Relaxed structures from a DFT study of Mg on B's site in free-standing monolayer h-BN

They can include metastable forms and reference structures, such as a clean host or a free molecule. Learned potentials proposed many of the starting structures, and made any amorphous part.

A slab (B80MgN81, charge -2, net moment 1 μB), relaxed in HSE06:
162
Lattice="22.4557 0 0 -11.2278 19.4472 0 0 0 16" pbc="T T F"
N -2.496 10.083 6.932
N 0 10.083 6.922
B -3.744 10.803 6.948
B -1.248 10.802 6.914
B 1.248 10.802 6.925
N -3.744 12.244 6.934
N -1.248 12.244 6.896
N 1.248 12.244 6.907
B -2.497 12.965 6.913
B 0 12.965 6.898
B 2.497 12.965 6.929
N -2.496 14.406 6.917
N 0 14.406 6.901
N 2.496 14.406 6.93
B -1.249 15.127 6.915
B 1.249 15.127 6.921
N -1.248 16.567 6.937
N 1.248 16.567 6.941
B 9.978 0.001 7.028
B 12.477 0.001 7.029
N -3.743 7.922 7.014
N -1.247 7.922 6.992
N 1.248 7.922 7.005
N 3.744 7.923 7.046
B -4.99 8.641 7.02
B -2.495 8.639 6.975
B 0 8.639 6.969
B 2.496 8.64 6.999
N -4.991 10.083 6.987
N 2.496 10.083 6.954
N 4.991 10.083 7.019
B -6.239 10.804 7.03
B 3.744 10.803 6.975
N -6.239 12.244 7.03
N 3.744 12.244 6.958
B -4.994 12.966 6.983
B 4.994 12.966 7.004
N -4.992 14.406 6.996
N 4.992 14.405 7.011
B -3.747 15.128 6.965
B 3.747 15.128 6.977
N -3.744 16.567 6.992
N 3.744 16.567 7.001
B -2.499 17.288 6.98
B 0 17.288 6.955
B 2.498 17.288 6.986
N -2.496 18.728 7.023
N 0 18.728 6.994
N 2.495 18.728 7.025
B 7.481 0 7.102
B 14.974 0 7.102
N 9.978 1.441 7.074
N 12.477 1.441 7.072
N 14.976 1.44 7.146
B 8.726 2.159 7.124
B 11.228 2.16 7.088
B 13.729 2.159 7.118
N 11.228 3.601 7.121
N 13.725 3.6 7.139
B 9.979 4.32 7.14
B 12.477 4.32 7.132
N -2.497 5.765 7.137
N 12.476 5.761 7.14
N 14.972 5.76 7.136
N 17.469 5.757 7.14
B -3.741 6.479 7.094
B -1.246 6.477 7.089
B 1.247 6.478 7.101
B 3.742 6.48 7.121
B 6.234 6.478 7.141
B 8.731 6.481 7.149
B 11.228 6.482 7.147
B 13.725 6.481 7.131
B 16.222 6.477 7.111
N 6.237 7.921 7.098
N 8.733 7.923 7.14
N 13.724 7.923 7.12
N 16.219 7.921 7.065
B 4.991 8.641 7.053
B 7.485 8.643 7.113
B 12.476 8.645 7.143
B 14.971 8.643 7.086
N 7.486 10.085 7.102
N 14.969 10.085 7.077
B 6.24 10.804 7.057
B 13.721 10.809 7.134
N 6.238 12.244 7.052
B -7.487 12.967 7.116
B 7.487 12.967 7.13
B -6.242 15.128 7.098
B 6.242 15.128 7.107
B -4.996 17.289 7.09
B 4.995 17.288 7.096
N -4.987 18.727 7.14
N 4.986 18.727 7.143
N 7.48 1.44 7.152
B 16.232 2.156 7.243
N 6.235 3.6 7.24
N 8.731 3.6 7.151
N 16.221 3.599 7.222
B 7.48 4.318 7.182
B 14.976 4.318 7.164
B 17.476 4.312 7.24
N 0 5.765 7.154
N 2.498 5.766 7.157
N 4.988 5.758 7.169
N 7.484 5.761 7.16
N 9.98 5.761 7.15
N 11.228 7.923 7.153
B 9.98 8.645 7.154
N 9.981 10.085 7.169
N 12.475 10.085 7.16
B 8.735 10.809 7.15
B 11.228 10.81 7.195
N 8.735 12.248 7.181
N 13.721 12.248 7.169
N -7.483 14.401 7.157
N 7.484 14.401 7.165
N -6.236 16.565 7.154
N 6.236 16.564 7.159
B 6.224 2.156 7.253
B -2.494 4.326 7.311
B 2.495 4.326 7.326
B 4.98 4.312 7.262
N 11.228 12.247 7.258
B 9.984 12.978 7.277
B 12.473 12.978 7.272
B -8.728 15.123 7.333
B 8.729 15.124 7.335
B -6.235 19.444 7.316
B 6.235 19.444 7.314
N 4.985 1.44 7.373
N 17.471 1.44 7.366
N 3.74 3.598 7.382
N 18.716 3.597 7.364
B 0 4.326 7.364
N 9.983 14.409 7.396
N 12.474 14.409 7.394
B -7.482 17.284 7.367
B 7.482 17.284 7.367
B 3.719 2.147 7.535
B 18.737 2.147 7.525
N -1.26 3.632 7.459
N 1.26 3.632 7.466
N -8.712 16.539 7.473
N 8.713 16.54 7.471
N -7.454 18.723 7.461
N 7.453 18.723 7.46
B 11.228 15.152 7.551
N 19.954 1.445 7.843
N 2.501 1.444 7.85
B -1.236 2.235 7.908
B 1.236 2.235 7.913
N 11.228 16.559 7.861
B -9.91 17.259 7.922
B 9.911 17.261 7.919
B -8.674 19.401 7.914
B 8.675 19.402 7.91
N -0.001 1.738 8.358
N -9.721 18.579 8.366
N 9.722 18.581 8.361
Mg 0 0.002 9.104

A slab (B80MgN81, net moment 1 μB), relaxed in HSE06:
162
Lattice="22.4557 0 0 -11.2278 19.4472 0 0 0 16" pbc="T T F"
N 16.216 7.924 6.949
B -4.991 8.645 6.933
N -4.99 10.085 6.908
N -2.493 10.084 6.917
N 14.968 10.086 6.946
B -6.238 10.805 6.924
B -3.741 10.804 6.902
B -1.244 10.804 6.928
N -6.236 12.244 6.933
N -3.74 12.245 6.896
N -1.244 12.245 6.914
B -4.988 12.965 6.921
B -2.492 12.965 6.906
B 0.004 12.965 6.938
N -2.491 14.406 6.92
N 0.005 14.406 6.944
B -1.244 15.127 6.94
B 9.978 0.001 7.038
B 12.472 0.002 7.035
N 12.472 1.442 7.044
N 13.719 3.603 7.043
B 12.47 4.323 7.037
B 14.966 4.324 7.044
N 12.471 5.763 7.022
N 14.967 5.764 7.005
N 17.463 5.764 7.029
B -3.745 6.487 7.018
B 11.223 6.483 7.039
B 13.719 6.484 6.999
B 16.215 6.484 6.99
N -3.744 7.926 6.956
N -1.246 7.924 7.004
N 11.225 7.924 7.033
N 13.72 7.925 6.98
B -2.493 8.644 6.954
B 0.003 8.642 7.009
B 12.472 8.645 7.006
B 14.968 8.645 6.954
N 0.003 10.084 6.965
N 2.498 10.083 7.024
N 12.473 10.086 7.018
B 1.251 10.804 6.983
B 3.745 10.803 7.042
B 13.721 10.807 6.994
N 1.252 12.245 6.967
N 3.746 12.246 7.035
N 13.722 12.247 7.032
B -7.483 12.964 7.001
B 2.499 12.965 7.001
N -4.986 14.405 6.952
N 2.5 14.407 7.007
B -6.232 15.125 7.038
B -3.74 15.127 6.952
B 1.251 15.127 6.98
N -3.738 16.566 6.997
N -1.244 16.567 6.965
N 1.251 16.568 6.996
B -2.493 17.288 6.998
B 0.001 17.288 6.989
B 2.496 17.288 7.042
N -2.495 18.728 7.042
N -0.001 18.728 7.014
B 7.484 -0.001 7.118
B 14.964 0.004 7.106
N 9.975 1.441 7.066
N 14.968 1.444 7.098
B 8.724 2.159 7.117
B 11.222 2.162 7.053
B 13.718 2.164 7.059
B 16.214 2.167 7.144
N 8.727 3.6 7.126
N 11.223 3.602 7.056
N 16.214 3.605 7.096
B 9.973 4.321 7.083
B 17.462 4.325 7.109
N -2.5 5.771 7.085
N 7.48 5.759 7.145
N 9.976 5.762 7.073
B -1.246 6.484 7.084
B 8.727 6.48 7.098
N 1.249 7.923 7.066
N 3.743 7.921 7.11
N 6.235 7.919 7.115
N 8.73 7.922 7.084
B 2.496 8.642 7.065
B 4.989 8.641 7.098
B 7.483 8.641 7.095
B 9.977 8.643 7.061
N 4.991 10.083 7.072
N 7.486 10.084 7.092
N 9.98 10.085 7.076
B 6.238 10.803 7.087
B 8.734 10.805 7.102
B 11.227 10.806 7.071
N 6.24 12.245 7.101
N 8.736 12.248 7.147
N 11.229 12.247 7.132
B 4.993 12.965 7.078
B 12.477 12.97 7.134
N -7.479 14.4 7.057
N 4.995 14.408 7.1
B 3.746 15.127 7.061
N -6.227 16.561 7.124
N 3.746 16.569 7.081
B -4.985 17.286 7.087
N 2.493 18.729 7.054
N 7.478 1.439 7.165
N 18.706 3.608 7.219
B -2.504 4.338 7.214
B 7.477 4.317 7.173
N 0 5.766 7.175
N 2.495 5.761 7.219
N 4.985 5.755 7.207
B 1.249 6.482 7.151
B 3.74 6.479 7.178
B 6.231 6.476 7.154
B 7.487 12.963 7.152
B 9.986 12.969 7.191
N 7.488 14.404 7.214
B -8.719 15.117 7.217
B 6.241 15.125 7.179
N 6.241 16.569 7.226
B 4.99 17.289 7.159
N -4.985 18.725 7.155
N 4.983 18.73 7.173
B 17.446 0.01 7.281
N 17.46 1.447 7.254
B 6.225 2.155 7.264
B 18.71 2.17 7.339
N 6.231 3.597 7.252
B 0 4.332 7.338
B 4.979 4.31 7.285
N 9.988 14.409 7.308
N 12.479 14.405 7.254
B 8.735 15.115 7.323
B -7.465 17.276 7.32
B -6.231 19.44 7.316
N 4.983 1.435 7.382
N -1.266 3.636 7.371
N 3.735 3.589 7.399
B 2.493 4.321 7.353
B 11.241 15.133 7.4
N -8.702 16.536 7.381
N 8.73 16.553 7.445
B 7.481 17.285 7.37
N -7.455 18.713 7.441
N 7.458 18.733 7.422
B 3.722 2.141 7.52
N 1.249 3.614 7.454
B 19.905 0.022 7.643
N 19.948 1.459 7.57
B -1.255 2.228 7.686
N 11.249 16.562 7.66
B 9.98 17.245 7.68
N 2.487 1.422 7.785
B 1.23 2.192 7.782
B -9.892 17.252 7.789
B -8.683 19.385 7.848
N 9.79 18.639 8.04
N -0.047 1.642 8.111
N -9.757 18.563 8.278
Mg 0.02 0.011 9.104

A slab (B80MgN81, charge -1), relaxed in HSE06:
162
Lattice="22.4557 0 0 -11.2278 19.4472 0 0 0 16" pbc="T T F"
N -0.001 10.083 6.942
N 2.494 10.083 6.932
B 1.246 10.802 6.926
B 3.742 10.803 6.941
N -1.249 12.244 6.933
N 1.247 12.244 6.913
N 3.743 12.244 6.937
B -0.001 12.964 6.917
B 2.496 12.965 6.923
N -2.496 14.404 6.942
N -0.001 14.405 6.912
N 2.495 14.405 6.928
B -1.249 15.125 6.925
B 1.248 15.126 6.921
N -1.249 16.566 6.93
N 1.247 16.566 6.934
B -0.001 17.286 6.938
B 7.48 -0.002 7.049
B 9.978 -0.001 6.98
B 12.477 -0.001 6.999
N 9.977 1.44 7.007
N 12.476 1.44 7.032
B 8.724 2.158 7.043
B 11.227 2.159 7.027
N 11.227 3.6 7.05
B 3.738 6.479 7.049
B 6.231 6.477 7.045
N -1.25 7.923 7.018
N 1.246 7.922 6.985
N 3.742 7.922 6.984
N 6.236 7.921 7.01
B -2.496 8.641 7.021
B -0.002 8.64 6.978
B 2.493 8.64 6.963
B 4.988 8.642 6.983
B 7.483 8.643 7.031
N -4.991 10.083 7.045
N -2.496 10.083 6.985
N 4.99 10.083 6.965
N 7.485 10.085 7.037
B -3.744 10.803 7.004
B -1.249 10.802 6.951
B 6.238 10.805 7.004
N -3.744 12.244 6.986
N 6.238 12.244 7.018
B -4.993 12.965 7.023
B -2.497 12.964 6.952
B 4.992 12.967 6.983
N -4.991 14.404 7.021
N 4.99 14.405 7.004
B -3.747 15.126 6.98
B 3.745 15.127 6.974
N -3.744 16.565 6.986
N 3.743 16.566 7.002
B -2.499 17.286 6.962
B 2.498 17.287 6.979
N -2.496 18.726 6.982
N -0.001 18.727 6.961
N 2.495 18.727 7.013
B 14.973 -0.001 7.1
N 7.478 1.439 7.078
N 14.975 1.44 7.142
B 13.729 2.158 7.093
N 6.233 3.599 7.147
N 8.729 3.6 7.055
N 13.724 3.6 7.112
B 7.477 4.317 7.083
B 9.977 4.319 7.052
B 12.476 4.319 7.083
N -0.002 5.765 7.138
N 2.496 5.765 7.098
N 4.986 5.757 7.079
N 7.482 5.76 7.057
N 9.978 5.761 7.06
N 12.474 5.761 7.093
N 14.97 5.76 7.14
B -3.742 6.48 7.131
B -1.249 6.478 7.1
B 1.244 6.477 7.068
B 8.729 6.481 7.054
B 11.226 6.482 7.08
B 13.724 6.481 7.114
B 16.222 6.477 7.138
N -3.745 7.923 7.066
N 8.731 7.923 7.053
N 11.226 7.923 7.095
N 13.722 7.922 7.113
N 16.217 7.921 7.103
B -4.991 8.642 7.071
B 9.978 8.645 7.086
B 12.474 8.645 7.116
B 14.97 8.643 7.107
N 9.979 10.085 7.117
N 12.474 10.085 7.143
N 14.969 10.084 7.105
B -6.239 10.804 7.073
B 8.733 10.811 7.098
B 13.72 10.81 7.141
N -6.238 12.242 7.069
N 8.734 12.248 7.148
B -7.487 12.966 7.135
B 7.486 12.968 7.105
B -6.242 15.127 7.105
B 6.24 15.128 7.106
N -6.236 16.563 7.142
B -4.996 17.286 7.071
B 4.994 17.287 7.104
N -4.987 18.726 7.1
B 6.221 2.155 7.174
N 16.219 3.599 7.234
B 4.977 4.31 7.174
B 14.975 4.317 7.16
N -2.5 5.767 7.16
N 17.466 5.758 7.173
B 11.226 10.811 7.165
N 11.226 12.246 7.24
N 13.72 12.247 7.178
N -7.483 14.399 7.165
N 7.482 14.401 7.158
N 6.234 16.564 7.171
N 4.985 18.727 7.154
N 4.984 1.44 7.307
B 16.231 2.155 7.251
N 3.739 3.596 7.306
B -2.496 4.326 7.321
B -0.002 4.325 7.339
B 2.492 4.325 7.265
B 17.475 4.311 7.262
B 9.982 12.979 7.256
B 12.471 12.978 7.267
B -8.729 15.123 7.327
B 8.727 15.124 7.334
B -7.483 17.283 7.343
B -6.236 19.443 7.267
B 6.233 19.443 7.331
N 17.468 1.44 7.383
N -1.261 3.632 7.449
N 1.259 3.631 7.42
N 18.714 3.597 7.382
N 9.981 14.408 7.388
N 12.472 14.408 7.388
B 7.479 17.283 7.383
N -7.453 18.722 7.424
B 3.718 2.147 7.47
B 18.736 2.147 7.539
B 11.227 15.153 7.543
N -8.713 16.539 7.455
N 8.711 16.539 7.483
N 7.45 18.721 7.481
N 2.504 1.446 7.797
N 19.954 1.444 7.85
B -1.234 2.234 7.895
B 1.238 2.234 7.868
N 11.228 16.559 7.854
B -9.91 17.262 7.9
B 9.911 17.26 7.924
B -8.674 19.403 7.87
B 8.675 19.4 7.922
N 0.007 1.737 8.325
N -9.72 18.586 8.329
N 9.724 18.579 8.37
Mg 0.01 0.007 9.088

A slab (B80MgN81, charge +1, net moment 2 μB), relaxed in rev-vdW-DF2:
162
Lattice="22.5838 0 0 -11.2919 19.5581 0 0 0 16" pbc="T T F"
N -5.02 10.141 6.941
N -2.51 10.14 6.926
N 0 10.139 6.924
N 2.51 10.14 6.931
N 5.02 10.141 6.949
B -3.765 10.865 6.928
B -1.255 10.865 6.914
B 1.256 10.865 6.917
B 3.765 10.865 6.935
N -3.765 12.314 6.927
N -1.255 12.314 6.903
N 1.255 12.314 6.905
N 3.765 12.314 6.934
B -2.51 13.038 6.916
B 0 13.039 6.902
B 2.51 13.038 6.92
N -2.511 14.489 6.927
N 0 14.488 6.907
N 2.511 14.488 6.93
B -1.255 15.213 6.92
B 1.255 15.213 6.921
N -1.255 16.662 6.936
N 1.255 16.662 6.937
B 0 17.386 6.939
B 10.038 0.002 6.972
B 12.546 0.002 6.971
N 10.036 1.45 6.981
N 12.548 1.45 6.98
B 8.782 2.174 7.013
B 11.292 2.174 6.975
B 13.802 2.174 7.01
N 8.782 3.622 7.006
N 11.292 3.622 6.973
N 13.802 3.622 7.002
B 7.528 4.346 7.032
B 10.037 4.347 6.979
B 12.547 4.347 6.977
B 15.056 4.346 7.026
N 7.528 5.794 7.004
N 10.037 5.795 6.971
N 12.547 5.795 6.968
N 15.056 5.794 6.997
B -3.767 6.522 7.041
B 3.767 6.522 7.048
B 6.274 6.518 7.01
B 8.783 6.519 6.978
B 11.292 6.519 6.965
B 13.801 6.519 6.973
B 16.31 6.518 7.002
N -3.765 7.968 6.979
N -1.255 7.966 6.989
N 1.255 7.966 6.992
N 3.765 7.968 6.987
N 6.274 7.967 6.977
N 8.783 7.968 6.971
N 11.292 7.968 6.968
N 13.801 7.968 6.966
N 16.31 7.967 6.969
B -5.02 8.692 6.959
B -2.511 8.692 6.961
B 0 8.692 6.966
B 2.511 8.692 6.967
B 5.02 8.692 6.967
B 7.529 8.692 6.972
B 10.038 8.693 6.976
B 12.546 8.692 6.973
B 15.055 8.692 6.964
N 7.529 10.142 6.977
N 10.038 10.142 7
N 12.546 10.142 6.997
N 15.054 10.142 6.969
B -6.274 10.864 6.96
B 6.274 10.864 6.967
B 8.784 10.866 7.007
B 11.292 10.866 7.025
B 13.8 10.866 7.002
N -6.274 12.314 6.981
N 6.274 12.313 6.988
B -7.527 13.035 7.043
B -5.019 13.037 6.964
B 5.019 13.037 6.97
B 7.527 13.035 7.048
N -5.02 14.488 6.993
N 5.02 14.488 6.998
B -3.764 15.212 6.97
B 3.764 15.212 6.973
N -3.765 16.662 6.997
N 3.765 16.662 6.999
B -2.508 17.386 6.972
B 2.508 17.386 6.972
N -2.509 18.835 6.991
N 0 18.835 6.953
N 2.509 18.835 6.991
B 7.532 0.002 7.052
B 15.052 0.002 7.05
N 15.059 1.45 7.058
N 7.525 1.45 7.062
B 6.272 2.175 7.131
B 16.312 2.175 7.126
N 6.272 3.621 7.098
N 16.312 3.621 7.092
B 5.019 4.345 7.13
B 17.565 4.345 7.123
N -2.513 5.799 7.102
N 0 5.797 7.135
N 2.513 5.799 7.107
N 5.018 5.792 7.059
N 17.566 5.792 7.051
B -1.258 6.522 7.071
B 1.258 6.522 7.074
N 8.785 12.316 7.056
N 11.292 12.316 7.091
N 13.799 12.316 7.052
B 10.039 13.039 7.125
B 12.545 13.039 7.123
N -7.526 14.483 7.105
N 7.526 14.483 7.109
B -6.272 15.208 7.075
B 6.272 15.208 7.078
N -6.272 16.66 7.139
N 6.272 16.66 7.14
B -5.014 17.387 7.078
B 5.014 17.386 7.079
N -5.013 18.835 7.112
N 5.014 18.835 7.11
B 5.034 0.002 7.24
B 17.55 0.002 7.237
N 17.567 1.45 7.245
N 3.764 3.62 7.249
N 18.82 3.62 7.242
B -2.518 4.358 7.232
B 2.519 4.359 7.237
N 10.039 14.489 7.244
N 12.545 14.489 7.243
B -8.777 15.198 7.234
B 8.777 15.198 7.236
N 5.017 1.45 7.25
B 0 4.362 7.301
B -7.515 17.377 7.304
B 7.515 17.377 7.303
B 3.76 2.171 7.362
B 18.824 2.171 7.357
N -1.266 3.645 7.37
N 1.266 3.645 7.373
B 11.292 15.217 7.356
N -8.768 16.639 7.372
N 8.768 16.639 7.372
N -7.502 18.832 7.375
N 7.502 18.832 7.373
N 2.512 1.45 7.609
N 20.072 1.45 7.604
N 11.292 16.658 7.603
B -1.263 2.224 7.67
B 1.263 2.224 7.673
B -9.998 17.353 7.67
B 9.998 17.353 7.67
B -8.735 19.54 7.674
B 8.735 19.54 7.671
N -0.001 1.667 8.078
N -9.849 18.725 8.079
N 9.849 18.725 8.077
Mg 0 0.001 9.098

A slab (B80MgN81, net moment 1 μB), relaxed in rev-vdW-DF2:
162
Lattice="22.5838 0 0 -11.2919 19.5581 0 0 0 16" pbc="T T F"
B 10.037 0 6.934
B 12.545 0 6.935
N -1.256 12.31 6.925
N 1.254 12.31 6.924
B -2.511 13.036 6.932
B -0.001 13.035 6.91
B 2.509 13.036 6.932
N -2.51 14.485 6.919
N -0.001 14.484 6.891
N 2.509 14.485 6.919
B -1.256 15.209 6.898
B 1.254 15.209 6.898
N -1.255 16.659 6.896
N 1.254 16.659 6.897
B -2.509 17.384 6.932
B -0.001 17.384 6.896
B 2.508 17.384 6.934
N -2.507 18.833 6.948
N -0.001 18.833 6.91
B 7.533 0 7.019
B 15.05 0 7.022
N 7.528 1.449 7.046
N 10.037 1.45 6.959
N 12.546 1.45 6.96
B 8.782 2.174 7.005
B 11.291 2.175 6.966
B 13.8 2.174 7.008
N 8.782 3.623 7.024
N 11.291 3.624 6.992
N 13.8 3.623 7.027
B 10.037 4.348 7.011
B 12.546 4.348 7.013
N 10.037 5.798 7.029
N 12.545 5.798 7.031
B 8.782 6.522 7.045
B 11.291 6.523 7.038
B 13.8 6.522 7.048
B -2.511 8.689 7.032
B -0.001 8.687 7.029
B 2.509 8.689 7.03
B 5.019 8.692 7.037
B 17.563 8.692 7.04
N -5.021 10.14 7.015
N -2.511 10.137 6.985
N -0.001 10.135 6.974
N 2.509 10.137 6.983
N 5.019 10.14 7.013
B -6.276 10.867 7.039
B -3.766 10.863 6.985
B -1.256 10.861 6.958
B 1.254 10.861 6.958
B 3.764 10.863 6.983
B 6.274 10.867 7.036
N -6.275 12.315 7.043
N -3.765 12.312 6.964
N 3.764 12.312 6.963
N 6.274 12.315 7.042
B -5.02 13.038 7
B 5.019 13.037 7
N -5.019 14.486 7.005
N 5.017 14.486 7.005
B -3.765 15.21 6.96
B 3.763 15.21 6.96
N -3.763 16.659 6.968
N 3.762 16.659 6.969
N 2.506 18.833 6.95
N 15.054 1.449 7.05
B 6.274 2.172 7.141
B 16.309 2.172 7.146
N 6.275 3.622 7.128
N 16.307 3.622 7.133
B 7.528 4.347 7.067
B 15.054 4.347 7.071
N 5.019 5.792 7.117
N 7.528 5.796 7.06
N 15.054 5.796 7.064
N 17.563 5.792 7.122
B -1.257 6.515 7.144
B 1.256 6.515 7.142
B 3.766 6.519 7.113
B 6.273 6.519 7.073
B 16.309 6.519 7.077
B 18.816 6.518 7.116
N -3.766 7.966 7.056
N -1.256 7.962 7.061
N 1.254 7.962 7.059
N 3.765 7.966 7.053
N 6.274 7.968 7.051
N 8.783 7.971 7.056
N 11.291 7.972 7.061
N 13.799 7.971 7.058
N 16.308 7.968 7.054
B 7.528 8.696 7.054
B 10.037 8.698 7.072
B 12.545 8.698 7.074
B 15.054 8.696 7.057
N 7.529 10.145 7.061
N 10.038 10.147 7.108
N 12.545 10.147 7.109
N 15.053 10.145 7.064
B 8.784 10.873 7.104
B 11.291 10.874 7.141
B 13.798 10.873 7.106
N 8.785 12.322 7.15
B -7.529 13.041 7.114
B 7.527 13.041 7.113
B -6.273 15.21 7.095
B 6.271 15.21 7.096
N -6.267 16.657 7.14
N 6.265 16.657 7.141
B -5.016 17.383 7.057
B 5.014 17.383 7.06
N -5.008 18.833 7.081
N 5.006 18.833 7.085
B 5.019 4.342 7.175
B 17.563 4.342 7.18
N -2.514 5.795 7.177
N -0.001 5.789 7.2
N 2.512 5.795 7.174
N 11.291 12.323 7.214
N 13.797 12.322 7.151
B 10.039 13.053 7.237
B 12.543 13.053 7.237
N -7.527 14.487 7.157
N 7.525 14.487 7.156
B -6.253 19.556 7.237
B 6.251 19.556 7.24
N 5.025 1.448 7.265
N 17.557 1.448 7.269
N 3.768 3.617 7.293
N 18.815 3.617 7.297
B 2.519 4.351 7.295
B 20.063 4.35 7.298
B -8.777 15.212 7.307
B 8.775 15.211 7.307
B -7.513 17.376 7.33
B 7.511 17.376 7.332
B 3.765 2.164 7.399
B 18.817 2.163 7.403
N -1.269 3.636 7.424
N 1.268 3.636 7.422
B -0.001 4.347 7.354
N 10.039 14.5 7.355
N 12.543 14.5 7.355
N -8.764 16.646 7.434
N 8.761 16.645 7.435
N -7.484 18.828 7.399
N 7.483 18.827 7.402
B 11.291 15.237 7.49
N 2.528 1.442 7.652
N 20.054 1.442 7.657
B 1.275 2.2 7.689
B 21.307 2.2 7.691
N 11.291 16.674 7.777
B -9.978 17.372 7.818
B 9.975 17.372 7.82
B -8.709 19.522 7.767
B 8.707 19.521 7.772
N 0 1.639 8.036
N -9.796 18.731 8.229
N 9.794 18.73 8.234
Mg -0.001 0.001 9.109

A slab (B80MgN81, charge -1), relaxed in rev-vdW-DF2:
162
Lattice="22.5838 0 0 -11.2919 19.5581 0 0 0 16" pbc="T T F"
N -1.255 12.314 6.843
N 1.255 12.314 6.843
B 0 13.039 6.838
N 0 14.488 6.843
B 0 8.688 6.948
N -2.51 10.14 6.898
N 0 10.139 6.878
N 2.51 10.14 6.898
B -3.765 10.865 6.913
B -1.255 10.863 6.868
B 1.255 10.863 6.868
B 3.765 10.865 6.913
N -3.766 12.315 6.897
N 3.766 12.315 6.897
B -2.512 13.04 6.867
B 2.511 13.04 6.867
N -2.511 14.489 6.877
N 2.511 14.489 6.877
B -3.768 15.214 6.946
B -1.256 15.214 6.867
B 1.256 15.213 6.867
B 3.768 15.214 6.947
N -1.256 16.662 6.898
N 1.256 16.662 6.898
B 0 17.386 6.913
B 10.035 0 7.001
B 12.548 0 7.001
N 10.035 1.449 7.044
N 12.549 1.449 7.044
N -3.764 7.967 7.011
N -1.255 7.966 6.99
N 1.255 7.966 6.99
N 3.764 7.967 7.012
N 6.272 7.966 7.045
N 16.311 7.966 7.043
B -5.018 8.691 7
B -2.509 8.689 6.962
B 2.509 8.689 6.962
B 5.018 8.691 7.001
N -5.02 10.141 6.957
N 5.02 10.141 6.958
N 7.529 10.143 7.044
N 15.055 10.143 7.043
B -6.274 10.867 7
B 6.274 10.867 7
N -6.274 12.315 7.01
N 6.274 12.315 7.01
B -5.022 13.041 6.96
B 5.022 13.041 6.96
N -5.02 14.488 6.988
N 5.02 14.488 6.988
N -3.766 16.662 6.988
N 3.766 16.662 6.989
B -2.513 17.387 6.961
B 2.513 17.387 6.961
N -2.51 18.835 7.011
N 0 18.835 6.958
N 2.51 18.835 7.011
B 7.524 -0.001 7.11
B 15.059 -0.001 7.11
B 8.776 2.171 7.105
B 11.292 2.172 7.051
B 13.808 2.171 7.105
N 8.78 3.621 7.12
N 11.292 3.621 7.076
N 13.803 3.621 7.119
B 10.035 4.344 7.093
B 12.549 4.344 7.093
N 7.526 5.794 7.121
N 10.037 5.795 7.094
N 12.547 5.795 7.093
N 15.058 5.794 7.119
B -3.762 6.517 7.111
B -1.254 6.515 7.11
B 1.254 6.515 7.111
B 3.762 6.517 7.112
B 6.268 6.515 7.106
B 8.78 6.518 7.094
B 11.292 6.52 7.091
B 13.804 6.518 7.092
B 16.316 6.515 7.104
N 8.782 7.968 7.077
N 11.292 7.969 7.093
N 13.802 7.968 7.075
B 7.527 8.693 7.052
B 10.037 8.696 7.093
B 12.547 8.696 7.092
B 15.057 8.693 7.05
N 10.038 10.144 7.119
N 12.546 10.144 7.118
B 8.784 10.873 7.104
B 13.8 10.873 7.103
B -7.529 13.042 7.109
B 7.529 13.042 7.109
B -6.277 15.215 7.107
B 6.277 15.215 7.108
B -5.023 17.387 7.108
B 5.023 17.387 7.109
N 7.523 1.449 7.159
N 15.061 1.449 7.158
N 6.271 3.621 7.248
N 16.313 3.621 7.247
B 7.521 4.343 7.161
B 15.062 4.342 7.16
N -2.512 5.799 7.171
N 0 5.799 7.183
N 2.512 5.799 7.172
N 5.016 5.791 7.16
N 17.568 5.791 7.158
B 11.292 10.873 7.159
N 8.785 12.319 7.157
N 11.292 12.317 7.245
N 13.799 12.319 7.157
N -7.526 14.483 7.169
N 7.526 14.483 7.169
N -6.27 16.659 7.18
N 6.27 16.659 7.181
N -5.014 18.834 7.17
N 5.014 18.834 7.17
B 6.26 2.169 7.272
B 16.324 2.168 7.272
B 5.008 4.337 7.273
B 17.576 4.337 7.272
B 10.04 13.052 7.27
B 12.544 13.052 7.27
N 5.016 1.449 7.413
N 17.568 1.449 7.413
N 3.763 3.62 7.414
N 18.821 3.62 7.414
B -2.509 4.352 7.356
B 0 4.352 7.402
B 2.509 4.352 7.356
N 10.038 14.49 7.411
N 12.545 14.49 7.411
B -8.777 15.21 7.353
B 8.777 15.21 7.353
B -7.523 17.382 7.399
B 7.523 17.382 7.4
B -6.269 19.555 7.354
B 6.269 19.555 7.355
N -1.267 3.654 7.508
N 1.267 3.654 7.508
N -8.761 16.634 7.505
N 8.761 16.634 7.505
N -7.494 18.829 7.505
N 7.494 18.829 7.506
B 3.743 2.161 7.576
B 18.841 2.161 7.576
B 11.292 15.236 7.574
N 2.519 1.454 7.896
N 20.065 1.454 7.897
N 11.292 16.649 7.894
B -1.245 2.248 7.96
B 1.245 2.248 7.959
B -9.967 17.356 7.957
B 9.967 17.356 7.957
B -8.723 19.512 7.958
B 8.723 19.512 7.958
N 0 1.745 8.402
N -9.78 18.685 8.4
N 9.78 18.685 8.4
Mg 0 -0.001 9.162
